Relaxed surfaces of YInF6 (Amm2)

Miller indices refer to the conventional cell with roughly a = 6.7 Å, b = 3.5 Å, c = 7.7 Å. A slab's termination, or an adsorbate's site, needn't be the most stable one. Unless it was free, the lattice is the bulk crystal's, which may come from another functional.

A (100) slab (24 F, 4 In and 4 Y atoms), relaxed in r2SCAN+rVV10:
32
Lattice="3.4702 0 0 0 7.6936 0 0 0 28.7747" pbc="T T F"
F 1.735 5.769 6.673
In 0 4.986 7.705
F 1.735 3.695 7.852
F 0 6.669 8.79
F 0 4.191 9.706
F 1.735 0.791 9.814
F 1.735 5.937 10.895
Y 0 7.584 10.865
Y 1.735 3.639 11.149
F 0 2.188 11.161
F 1.735 0.547 12.277
F 0 4.403 12.361
F 0 6.773 13.079
F 1.735 2.92 13.255
In 1.735 7.461 14.281
F 0 1.307 14.381
F 1.735 5.154 14.394
In 0 3.614 14.494
F 0 6.767 15.519
F 1.735 2.926 15.695
F 1.735 0.556 16.414
F 0 4.393 16.497
F 1.735 6.035 17.614
Y 0 7.486 17.626
F 0 2.09 17.88
Y 1.735 3.737 17.91
F 0 4.638 18.96
F 1.735 0.345 19.069
F 1.735 2.823 19.985
F 0 7.542 20.923
In 1.735 1.139 21.07
F 0 1.922 22.102

A (111) slab (48 F, 8 In and 8 Y atoms), relaxed in r2SCAN+rVV10 with the first 24 atoms held:
64
Lattice="7.9499 0 0 2.9654 7.9019 0 0 0 26.2395" pbc="T T F"
F 6.801 3.536 11.098
F 8.284 7.487 11.098
Y 4.195 1.473 11.711
In 8.937 3.491 11.691
Y 5.678 5.424 11.711
In 10.419 7.442 11.691
F 6.388 1.386 12.346
F 7.87 5.337 12.346
F 4.558 3.592 12.572
F 6.041 7.543 12.572
F 2.371 2.215 12.863
F 3.854 6.166 12.863
F 0.493 0.615 13.377
F 1.976 4.566 13.377
F 7.818 3.183 13.692
F 9.3 7.134 13.692
F 4.561 1.393 13.961
F 6.044 5.344 13.961
In 6.697 1.348 14.555
Y 3.437 3.282 14.574
In 8.179 5.299 14.555
Y 4.92 7.233 14.574
F 5.63 3.194 15.209
F 7.113 7.145 15.209
F 4.742 0.493 7.145
F 4.974 4.802 7.686
F 7.651 1.976 7.942
F 2.759 2.85 7.898
F 9.567 5.84 7.963
F 4.336 7.557 8.041
Y 6.403 3.51 8.849
In 3.469 5.765 8.826
Y 8.119 7.416 8.818
In 1.598 1.596 8.889
F 8.578 3.651 9.511
F 6.82 5.679 9.539
F 10.207 7.671 9.54
F 5.402 1.77 9.691
F 3.263 0.465 9.789
F 4.607 4.362 10.043
F 4.337 6.794 10.548
F 2.709 2.783 10.583
F 2.163 5.454 10.788
F 0.619 1.423 10.857
F 2.33 1.438 15.499
F 3.812 5.391 15.495
F 0.142 0.105 15.738
F 1.624 4.057 15.738
F 7.699 2.416 16.199
F 9.181 6.368 16.199
F 5.55 1.036 16.604
F 7.034 4.986 16.602
F 3.805 3.158 16.812
F 5.287 7.106 16.811
In 5.924 3.256 17.318
In 7.406 7.207 17.319
Y 1.162 1.227 17.549
Y 2.645 5.178 17.549
F 1.718 3.294 18.291
F 3.2 7.244 18.291
F 3.338 0.749 18.358
F 4.822 4.701 18.358
F 7.123 2.201 18.588
F 8.605 6.151 18.588

A (111) slab (72 F, 12 In and 12 Y atoms), relaxed in r2SCAN+rVV10 with the first 32 atoms held:
96
Lattice="7.9499 0 0 2.9654 7.9019 0 0 0 31.9662" pbc="T T F"
F 0.493 0.615 13.377
F 1.976 4.566 13.377
F 7.818 3.183 13.692
F 9.3 7.134 13.692
F 4.561 1.393 13.961
F 6.044 5.344 13.961
In 6.697 1.348 14.555
Y 3.437 3.282 14.574
In 8.179 5.299 14.555
Y 4.92 7.233 14.574
F 5.63 3.194 15.209
F 7.113 7.145 15.209
F 2.318 1.45 15.435
F 3.801 5.401 15.435
F 0.131 0.073 15.726
F 1.614 4.024 15.726
F 7.686 2.423 16.24
F 9.168 6.374 16.24
F 5.578 1.04 16.556
F 7.06 4.991 16.556
F 3.804 3.202 16.824
F 5.286 7.153 16.824
Y 1.197 1.139 17.438
In 5.939 3.156 17.418
Y 2.68 5.09 17.438
In 7.422 7.107 17.418
F 3.39 1.051 18.073
F 4.873 5.002 18.073
F 1.561 3.258 18.298
F 3.044 7.209 18.298
F 7.323 1.881 18.589
F 8.806 5.832 18.589
F 4.719 0.43 7.121
F 4.946 4.809 7.691
F 7.612 1.977 7.949
F 2.733 2.816 7.893
F 9.562 5.845 7.99
F 4.298 7.562 8.046
Y 6.375 3.525 8.845
Y 8.11 7.415 8.823
In 1.555 1.593 8.896
In 3.462 5.782 8.852
F 8.554 3.661 9.514
F 6.803 5.687 9.533
F 10.189 7.676 9.59
F 5.376 1.766 9.666
F 3.237 0.468 9.777
F 4.584 4.372 10.05
F 2.699 2.799 10.583
F 4.321 6.796 10.574
F 2.143 5.448 10.819
F 0.615 1.45 10.872
F 6.744 3.541 11.082
F 8.245 7.477 11.117
Y 4.17 1.475 11.665
In 8.946 3.517 11.684
Y 5.689 5.416 11.725
In 10.391 7.433 11.743
F 6.374 1.384 12.343
F 7.875 5.327 12.327
F 4.562 3.591 12.581
F 6.037 7.549 12.55
F 2.376 2.202 12.894
F 3.862 6.154 12.878
F 5.462 0.284 19.104
F 6.944 4.236 19.104
F 4.849 2.853 19.39
F 6.332 6.803 19.389
F 1.563 1.055 19.69
F 3.045 5.006 19.69
In 3.727 0.996 20.255
Y 8.367 2.94 20.322
In 5.209 4.946 20.255
Y 9.85 6.891 20.323
F 2.651 2.855 20.848
F 4.134 6.806 20.848
F 7.276 1.099 21.24
F 8.758 5.05 21.239
F 6.582 3.717 21.483
F 8.064 7.668 21.483
F 4.716 2.086 21.89
F 6.199 6.037 21.89
F 2.575 0.705 22.288
F 4.057 4.656 22.288
F 8.784 2.804 22.525
F 10.267 6.755 22.526
In 2.944 2.932 22.98
In 4.427 6.883 22.98
Y 6.126 0.911 23.279
Y 7.609 4.862 23.279
F 0.361 0.421 24.042
F 6.699 2.97 24.023
F 1.843 4.372 24.042
F 8.182 6.921 24.023
F 4.141 1.887 24.273
F 5.624 5.838 24.272
